Relaxed structures: R-3c CaCO3(10-14) on P21 AsS2(100)

2 cells of CaCO3(10-14) on 1 of AsS2(100), with [20-2-1] along [001]; the film is strained by −0.2% and −1.3% in the plane and +1.2% along its normal. The learned potential PET-MAD placed the film on the substrate, for up to three pairs of terminations. DFT then relaxed up to 6 Å on each side of the interface, with the rest of the substrate held and the rest of the film rigid, and the same atoms of each slab alone.

The interface (32 As, 24 C, 24 Ca, 72 O and 64 S atoms), relaxed in r2SCAN+rVV10:
216
Lattice="7.9422 0 0 0 9.996 0 0 0 60.48" pbc="T T F"
As 3.018 2.952 7.405
S 3.28 5.033 8.211
S 4.97 2.151 8.369
S 6.808 5.016 8.556
S 1.278 2.417 8.825
S 4.74 0.194 8.873
As 6.959 7.226 9.048
S 1.325 0.406 9.171
As 4.924 4.833 9.855
S 5.075 7.084 10.314
S 0.789 7.188 10.505
As 3.137 0.034 10.573
As 0.93 5.042 11.111
S 3.222 2.139 11.325
S 6.777 2.114 11.333
As 7.016 9.877 11.675
S 2.778 5.266 12.471
S 7.201 4.965 12.741
As 4.986 2.116 12.81
S 0.873 9.88 13.1
S 5.196 9.893 13.094
S 2.763 7.077 13.408
S 7.155 6.784 13.645
As 0.973 2.047 13.686
As 1.08 7.045 15.015
S 2.84 1.786 15.055
S 7.232 2.079 15.292
S 1.179 4.882 15.6
S 4.798 4.895 15.606
As 5.019 7.113 15.947
S 2.787 9.935 15.92
S 7.184 0.228 16.146
As 2.977 4.862 17.038
S 3.215 7.079 17.425
S 6.792 7.107 17.437
As 1.083 9.951 17.533
As 6.912 4.953 18.024
S 1.204 2.109 18.12
S 4.781 2.081 18.132
As 5.019 9.86 18.519
S 0.812 5.226 19.411
As 2.976 2.115 19.61
S 5.209 4.937 19.637
S 3.197 9.893 19.951
S 6.816 9.88 19.957
S 0.764 7.077 20.265
As 6.916 2.047 20.542
S 5.156 6.784 20.502
S 0.841 1.786 21.912
As 7.023 7.045 21.872
S 5.233 2.079 22.149
S 2.799 4.895 22.463
S 7.123 4.882 22.457
As 3.021 7.113 22.804
S 0.788 9.935 22.777
S 5.185 0.228 23.003
As 0.978 4.862 23.895
S 1.216 7.079 24.282
S 4.793 7.107 24.294
As 7.026 9.951 24.39
As 4.914 4.953 24.881
S 2.782 2.081 24.989
S 7.147 2.109 24.976
As 3.02 9.86 25.376
S 6.755 5.226 26.268
As 0.977 2.115 26.466
S 3.21 4.937 26.493
S 1.199 9.893 26.807
S 4.817 9.88 26.814
S 6.707 7.077 27.122
As 4.917 2.047 27.399
S 3.157 6.784 27.359
As 5.024 7.045 28.728
S 6.784 1.786 28.769
S 3.234 2.079 29.006
S 0.784 4.87 29.226
S 5.112 4.872 29.288
As 1.006 7.098 29.515
S 6.748 9.971 29.713
S 3.215 0.269 29.969
As 6.936 4.852 30.697
S 2.78 7.13 30.987
S 7.157 7.083 31.009
As 5.069 0.038 31.318
As 2.914 4.994 31.637
S 5.182 2.17 31.977
S 0.918 2.058 32.168
As 0.962 9.819 32.707
S 4.695 5.326 33.094
S 1.282 5.07 33.305
As 6.968 2.311 33.428
S 4.812 7.343 33.428
S 1.031 7.012 33.884
S 7.136 0.165 34.176
S 2.762 9.903 34.154
As 3.04 7.765 34.838
O 5.601 4.792 36.448
O 1.609 2.727 36.474
O 4.826 9.466 36.471
O 5.724 2.538 36.632
O 1.72 4.978 36.716
O 0.892 8.134 36.676
C 6.098 3.729 36.955
C 2.099 3.785 36.992
Ca 3.678 1.37 37.116
Ca 7.648 6.187 37.071
Ca 7.799 1.335 37.209
O 5.711 7.55 37.212
C 5.671 8.844 37.198
Ca 3.835 6.063 37.328
C 1.765 8.686 37.418
O 1.814 9.977 37.514
O 3.099 3.642 37.827
O 7.076 3.856 37.803
O 6.501 9.511 37.943
O 2.631 7.968 38.066
O 0.141 6.797 39.332
O 4.119 0.77 39.361
O 0.264 1.824 39.427
O 4.334 5.598 39.475
C 4.994 1.299 40.144
O 5.138 2.58 40.15
Ca 7.107 3.781 40.147
O 1.159 4.977 40.098
C 1.019 6.259 40.11
Ca 7.026 8.769 40.133
Ca 3.113 3.739 40.183
Ca 3.071 8.799 40.183
C 1.054 1.25 40.263
C 5.1 6.264 40.265
O 5.051 7.541 40.292
O 1.057 9.973 40.386
O 5.7 0.57 40.93
O 1.73 6.976 40.901
O 1.837 1.972 40.985
O 5.916 5.622 41.02
O 7.336 3.166 42.386
O 3.292 4.473 42.399
O 7.336 8.164 42.386
O 3.292 9.471 42.399
Ca 2.099 1.309 43.212
Ca 6.071 1.311 43.215
O 4.119 2.541 43.156
C 0.125 3.794 43.235
C 4.069 3.823 43.197
Ca 2.099 6.307 43.212
Ca 6.071 6.309 43.215
O 4.119 7.539 43.156
C 0.125 8.792 43.235
C 4.069 8.821 43.197
O 0.079 0.079 43.276
O 0.079 5.077 43.276
O 0.904 3.14 44.031
O 4.81 4.45 44.037
O 0.904 8.138 44.031
O 4.81 9.448 44.037
O 2.47 0.667 45.438
O 2.47 5.665 45.438
O 6.368 1.974 45.45
O 6.368 6.972 45.45
O 7.195 0.042 46.208
C 7.146 1.324 46.249
O 7.195 5.04 46.208
C 7.146 6.322 46.249
C 3.201 1.295 46.287
O 3.156 2.578 46.327
Ca 1.205 3.81 46.267
Ca 5.175 3.808 46.263
C 3.201 6.293 46.287
O 3.156 7.576 46.327
Ca 1.205 8.808 46.267
Ca 5.175 8.806 46.263
O 3.98 0.641 47.083
O 7.886 1.952 47.089
O 3.98 5.639 47.083
O 7.886 6.949 47.089
O 5.452 3.127 48.528
O 1.487 4.494 48.529
O 5.452 8.125 48.528
O 1.487 9.492 48.529
O 6.157 0.097 49.283
Ca 0.198 1.31 49.319
Ca 4.173 1.315 49.319
O 2.177 2.526 49.303
C 2.231 3.806 49.319
C 6.2 3.814 49.313
O 6.157 5.095 49.283
Ca 0.198 6.308 49.319
Ca 4.173 6.313 49.319
O 2.177 7.524 49.303
C 2.231 8.805 49.319
C 6.2 8.812 49.313
O 7.002 3.217 50.123
O 3.043 4.404 50.119
O 7.002 8.215 50.123
O 3.043 9.402 50.119
O 0.414 0.856 51.566
O 4.387 1.755 51.577
O 0.414 5.854 51.566
O 4.387 6.753 51.577
Ca 3.506 3.817 52.318
Ca 7.485 3.793 52.321
Ca 3.506 8.815 52.318
Ca 7.485 8.791 52.321
C 1.342 1.247 52.395
C 5.321 1.357 52.396
C 1.342 6.245 52.395
C 5.321 6.355 52.396
O 5.507 0.086 52.534
O 1.535 2.517 52.539
O 5.507 5.084 52.534
O 1.535 7.515 52.539
O 1.987 0.38 53.056
O 5.98 2.217 53.051
O 1.987 5.378 53.056
O 5.98 7.215 53.051

The strained slab of R-3c CaCO3(10-14) alone (24 C, 24 Ca and 72 O atoms), relaxed in r2SCAN+rVV10:
120
Lattice="7.9422 0 0 0 9.996 0 0 0 30.24" pbc="T T F"
O 1.618 2.768 6.837
O 5.586 4.856 6.836
O 0.988 8.022 6.868
O 4.946 9.595 6.867
O 5.703 2.605 7.064
O 1.735 5.018 7.065
C 2.108 3.826 7.36
C 6.078 3.797 7.356
Ca 3.681 1.393 7.501
Ca 7.654 6.231 7.494
O 1.762 0.002 7.575
Ca 7.79 1.432 7.602
Ca 3.82 6.197 7.602
O 5.737 7.621 7.558
C 1.786 8.698 7.577
C 5.754 8.921 7.566
O 3.095 3.684 8.204
O 7.07 3.938 8.194
O 2.666 8.098 8.333
O 6.636 9.523 8.32
O 4.137 0.765 9.722
O 0.163 6.857 9.718
O 0.315 1.908 9.787
O 4.308 5.702 9.78
C 4.997 1.328 10.497
O 5.115 2.61 10.478
Ca 3.123 3.818 10.533
Ca 7.09 3.812 10.524
O 1.138 5.013 10.484
C 1.026 6.296 10.492
Ca 3.08 8.799 10.516
Ca 7.052 8.828 10.505
C 1.105 1.306 10.605
C 5.086 6.321 10.597
O 1.102 0.029 10.684
O 5.082 7.599 10.651
O 5.724 0.627 11.291
O 1.889 2.003 11.347
O 1.762 6.997 11.277
O 5.861 5.634 11.36
O 7.342 3.184 12.747
O 7.342 8.182 12.747
O 3.298 4.491 12.759
O 3.298 9.489 12.759
O 4.125 2.559 13.517
O 4.125 7.557 13.517
O 0.086 0.097 13.636
Ca 2.105 1.327 13.572
Ca 6.078 1.329 13.576
C 0.132 3.812 13.596
C 4.076 3.841 13.558
O 0.086 5.095 13.636
Ca 2.105 6.325 13.572
Ca 6.078 6.327 13.576
C 0.132 8.81 13.596
C 4.076 8.839 13.558
O 0.911 3.158 14.392
O 4.817 4.469 14.398
O 0.911 8.156 14.392
O 4.817 9.467 14.398
O 2.476 0.685 15.799
O 6.374 1.992 15.811
O 2.476 5.683 15.799
O 6.374 6.99 15.811
O 7.201 0.06 16.569
C 3.208 1.313 16.647
C 7.152 1.342 16.61
Ca 1.212 3.828 16.627
Ca 5.182 3.826 16.624
O 7.201 5.058 16.569
C 3.208 6.311 16.647
C 7.152 6.34 16.61
Ca 1.212 8.826 16.627
Ca 5.182 8.824 16.624
O 3.162 2.596 16.688
O 3.162 7.594 16.688
O 3.987 0.659 17.443
O 7.893 1.97 17.45
O 3.987 5.657 17.443
O 7.893 6.968 17.45
O 5.458 3.145 18.889
O 1.493 4.513 18.89
O 5.458 8.143 18.889
O 1.493 9.511 18.89
O 6.164 0.115 19.643
O 6.164 5.113 19.643
Ca 0.205 1.328 19.68
Ca 4.18 1.333 19.68
O 2.184 2.544 19.664
C 2.238 3.825 19.679
C 6.207 3.832 19.674
Ca 0.205 6.326 19.68
Ca 4.18 6.331 19.68
O 2.184 7.542 19.664
C 2.238 8.823 19.679
C 6.207 8.83 19.674
O 7.008 3.235 20.483
O 3.049 4.422 20.48
O 7.008 8.233 20.483
O 3.049 9.42 20.48
O 0.421 0.874 21.927
O 4.394 1.773 21.937
O 0.421 5.872 21.927
O 4.394 6.771 21.937
Ca 3.513 3.835 22.678
Ca 7.491 3.811 22.682
Ca 3.513 8.833 22.678
Ca 7.491 8.809 22.682
C 1.348 1.265 22.756
C 5.327 1.375 22.757
C 1.348 6.263 22.756
C 5.327 6.373 22.757
O 5.513 0.104 22.895
O 1.541 2.535 22.899
O 5.513 5.102 22.895
O 1.541 7.533 22.899
O 1.994 0.398 23.417
O 5.987 2.235 23.412
O 1.994 5.396 23.417
O 5.987 7.233 23.412
